Relaxed surfaces of Hf5In2Ga2O16 (C2/m)

Miller indices refer to the conventional cell with roughly a = 18.5 Å, b = 3.2 Å, c = 10.8 Å, beta = 99.4°. A slab's termination, or an adsorbate's site, needn't be the most stable one. Unless it was free, the lattice is the bulk crystal's, which may come from another functional.

A (100) slab (4 Ga, 10 Hf, 4 In and 32 O atoms), relaxed in r2SCAN:
50
Lattice="3.2216 0 0 0 10.9095 0 0 0 32.0572" pbc="T T F"
O 0 0.185 7.662
O 1.611 5.966 8.072
In 1.611 9.761 8.199
O 0 8.448 8.264
Ga 0 1.777 8.481
O 1.611 2.668 8.456
Hf 0 6.55 9.022
O 0 4.614 10.067
O 1.611 10.523 10.166
O 0 2 10.52
Hf 1.611 3.509 10.488
O 1.611 7.062 10.51
Hf 0 10.89 11.432
O 0 8.959 12.125
O 1.611 4.034 12.438
Hf 1.611 7.628 12.397
O 1.611 0.498 12.615
O 0 6.433 13.032
Hf 0 4.452 13.757
O 0 2.515 14.233
O 1.611 8.482 14.477
In 1.611 1.22 14.588
O 1.611 4.712 15.074
Ga 0 8.969 15.259
O 0 10.842 15.36
O 1.611 2.073 16.697
Ga 1.611 3.946 16.798
O 0 8.203 16.983
In 0 0.786 17.469
O 0 4.433 17.58
O 1.611 10.4 17.824
Hf 1.611 8.462 18.3
O 1.611 6.482 19.025
O 0 1.507 19.442
O 0 8.881 19.619
Hf 0 5.287 19.661
O 1.611 3.956 19.932
Hf 1.611 2.025 20.625
O 1.611 0.006 21.537
O 0 5.853 21.547
Hf 0 9.406 21.57
O 0 2.392 21.891
O 1.611 8.301 21.99
Hf 1.611 6.365 23.035
Ga 1.611 0.228 23.576
O 0 10.247 23.601
O 1.611 4.467 23.793
In 0 3.154 23.858
O 0 6.949 23.986
O 1.611 1.82 24.395

A (001) slab (2 Ga, 5 Hf, 2 In and 16 O atoms), relaxed in r2SCAN:
25
Lattice="3.2216 0 0 -1.6108 9.3607 0 0 0 24.443" pbc="T T F"
O 1.611 8.64 7.588
O 1.611 1.728 8.249
O 1.611 4.337 8.414
Hf 0 2.938 8.602
Hf 0 8.934 8.689
O 0 6.795 9.191
Ga 1.611 5.923 9.413
O 1.611 9.305 10.124
O 0 3.088 10.484
O 1.611 5.427 11.244
In 1.611 3.292 11.881
Hf 0 0 12.222
O 0 8.054 12.18
O 1.611 1.307 12.263
In 0 6.069 12.562
O 0 3.934 13.199
O 1.611 6.273 13.959
O 0 0.056 14.319
Ga 0 3.438 15.03
O 1.611 2.565 15.252
Hf 1.611 0.426 15.754
Hf 1.611 6.423 15.841
O 0 5.023 16.029
O 0 7.633 16.194
O 0 0.721 16.855

A (40-1) slab (6 Ga, 15 Hf, 6 In and 48 O atoms), relaxed in r2SCAN:
75
Lattice="3.2216 0 0 1.6108 21.8215 0 0 0 29.7198" pbc="T T F"
O 3.222 8.781 7.559
Ga 1.611 8.744 8.328
O 3.222 21.754 8.848
O 1.611 13.308 8.889
O 3.222 16.269 8.993
In 3.222 11.953 9.203
O 1.611 10.504 9.268
O 1.611 7.235 9.573
Hf 1.611 15.208 9.799
O 1.611 19.331 9.857
Hf 1.611 21.575 9.972
O 3.222 2.048 10.335
Hf 3.222 18.061 10.266
O 3.222 4.663 10.449
Hf 1.611 3.285 10.697
Hf 3.222 6.818 10.814
O 1.611 16.912 10.945
O 3.222 14.471 10.969
O 3.222 8.789 11.29
O 3.222 11.67 11.373
O 3.222 21.458 11.428
In 1.611 10.112 11.492
O 1.611 6.518 12.187
O 3.222 18.488 12.286
Ga 3.222 13.256 12.362
O 1.611 3.304 12.657
Ga 1.611 18.457 13.186
O 1.611 13.396 13.287
In 3.222 21.526 13.487
O 1.611 10.177 13.584
O 3.222 1.115 13.693
Hf 3.222 3.044 14.042
O 1.611 20.111 13.966
Hf 1.611 6.497 14.24
O 3.222 5.159 14.3
O 3.222 7.818 14.439
O 1.611 17.016 14.375
Hf 3.222 9.906 14.86
O 1.611 2.795 15.344
O 3.222 11.993 15.281
O 3.222 14.652 15.42
Hf 1.611 13.314 15.479
Hf 3.222 16.767 15.677
O 3.222 21.522 15.754
O 3.222 18.696 16.026
O 1.611 9.634 16.136
In 1.611 20.107 16.232
O 1.611 6.415 16.433
Ga 1.611 1.355 16.534
O 1.611 16.507 17.062
O 3.222 1.323 17.433
Ga 3.222 6.555 17.358
O 1.611 13.294 17.533
In 1.611 9.7 18.228
O 3.222 8.142 18.347
O 1.611 20.175 18.292
O 3.222 11.023 18.429
O 1.611 2.899 18.774
O 3.222 5.34 18.751
Hf 3.222 12.993 18.906
Hf 1.611 16.526 19.022
O 3.222 15.148 19.271
O 3.222 17.764 19.385
Hf 3.222 1.75 19.454
Hf 3.222 20.057 19.748
O 1.611 0.481 19.863
Hf 1.611 4.603 19.92
O 1.611 12.576 20.147
In 3.222 7.859 20.517
O 1.611 9.307 20.452
O 3.222 3.542 20.727
O 1.611 6.503 20.831
O 1.611 19.879 20.871
Ga 1.611 11.067 21.392
O 3.222 11.03 22.16
